Relaxed crystal structures

Pb3O2(SeO4) (P21/m), relaxed in r2SCAN+rVV10:
{"group": "P2_1/m", "cell": {"a": 7.211, "b": 5.743, "c": 8.339, "beta": 103.2}, "sites": [["Pb", "2e", 0.0814, 0.25, 0.3803], ["Pb", "2e", 0.224, 0.25, 0.838], ["Pb", "2e", 0.6032, 0.25, 0.4122], ["Se", "2e", 0.708, 0.25, 0.8621], ["O", "2e", 0.8356, 0.25, 0.7184], ["O", "2e", 0.8527, 0.25, 0.0444], ["O", "4f", 0.1766, -0.0005, 0.619], ["O", "4f", 0.4338, 0.5203, 0.1639]]}

BiSb3O6 (R-3m), relaxed in r2SCAN+rVV10:
{"group": "R-3m", "cell": {"a": 7.801, "c": 19.399}, "sites": [["Bi", "6c", 0, 0, 0.247], ["Sb", "18h", 0.1565, 0.8435, 0.0886], ["O", "18h", 0.132, 0.868, 0.1886], ["O", "18h", 0.8742, 0.1258, 0.0654]]}

Sb3O3(BO3) (R3), relaxed in r2SCAN+rVV10:
{"group": "R3", "cell": {"a": 11.395, "c": 4.364}, "sites": [["Sb", "9b", 0.265, 0.1404, 0.6075], ["B", "3a", 0, 0, -0.0495], ["O", "9b", 0.1384, 0.0527, -0.0435], ["O", "9b", 0.4087, 0.2629, 0.885]]}

Sb3AsO6 (P-1), relaxed in r2SCAN+rVV10:
{"group": "P-1", "cell": {"a": 5.549, "b": 13.983, "c": 4.404, "alpha": 88.58, "beta": 92.37, "gamma": 89.27}, "sites": [["Sb", "2i", 0.2529, 0.0942, 0.1063], ["Sb", "2i", 0.7587, 0.4015, 0.5706], ["Sb", "2i", 0.3144, 0.3494, 0.0546], ["As", "2i", 0.8404, 0.1552, 0.553], ["O", "2i", 0.4155, 0.2162, 0.1108], ["O", "2i", 0.9283, 0.2768, 0.598], ["O", "2i", 0.6518, 0.3952, 0.1277], ["O", "2i", 0.1339, 0.1038, 0.6661], ["O", "2i", 0.9201, 0.1415, 0.1673], ["O", "2i", 0.4224, 0.3612, 0.6182]]}

Sb3AsO6 (P-1), relaxed in r2SCAN+rVV10:
{"group": "P-1", "cell": {"a": 5.518, "b": 13.955, "c": 4.338, "alpha": 96.63, "beta": 88.79, "gamma": 89.23}, "sites": [["As", "2i", 0.2465, 0.0907, 0.0149], ["Sb", "2i", 0.7349, 0.3982, 0.5679], ["Sb", "2i", 0.2947, 0.3356, 0.052], ["Sb", "2i", 0.8174, 0.1395, 0.517], ["O", "2i", 0.4105, 0.2001, 0.0173], ["O", "2i", 0.9106, 0.2755, 0.5448], ["O", "2i", 0.6318, 0.3856, 0.1101], ["O", "2i", 0.1609, 0.0936, 0.4157], ["O", "2i", 0.9429, 0.1325, 0.9533], ["O", "2i", 0.4026, 0.349, 0.6015]]}

Sb3AsO6 (P-1), relaxed in r2SCAN:
{"group": "P-1", "cell": {"a": 5.611, "b": 14.266, "c": 4.516, "alpha": 96, "beta": 89.01, "gamma": 89.6}, "sites": [["As", "2i", 0.2398, 0.0939, 0.0161], ["Sb", "2i", 0.7317, 0.3937, 0.5486], ["Sb", "2i", 0.302, 0.3335, 0.0355], ["Sb", "2i", 0.8244, 0.1408, 0.5224], ["O", "2i", 0.4046, 0.2002, 0.0108], ["O", "2i", 0.9058, 0.2748, 0.5424], ["O", "2i", 0.6299, 0.3806, 0.1225], ["O", "2i", 0.1562, 0.0983, 0.4001], ["O", "2i", 0.9454, 0.1334, 0.9361], ["O", "2i", 0.407, 0.3478, 0.6157]]}
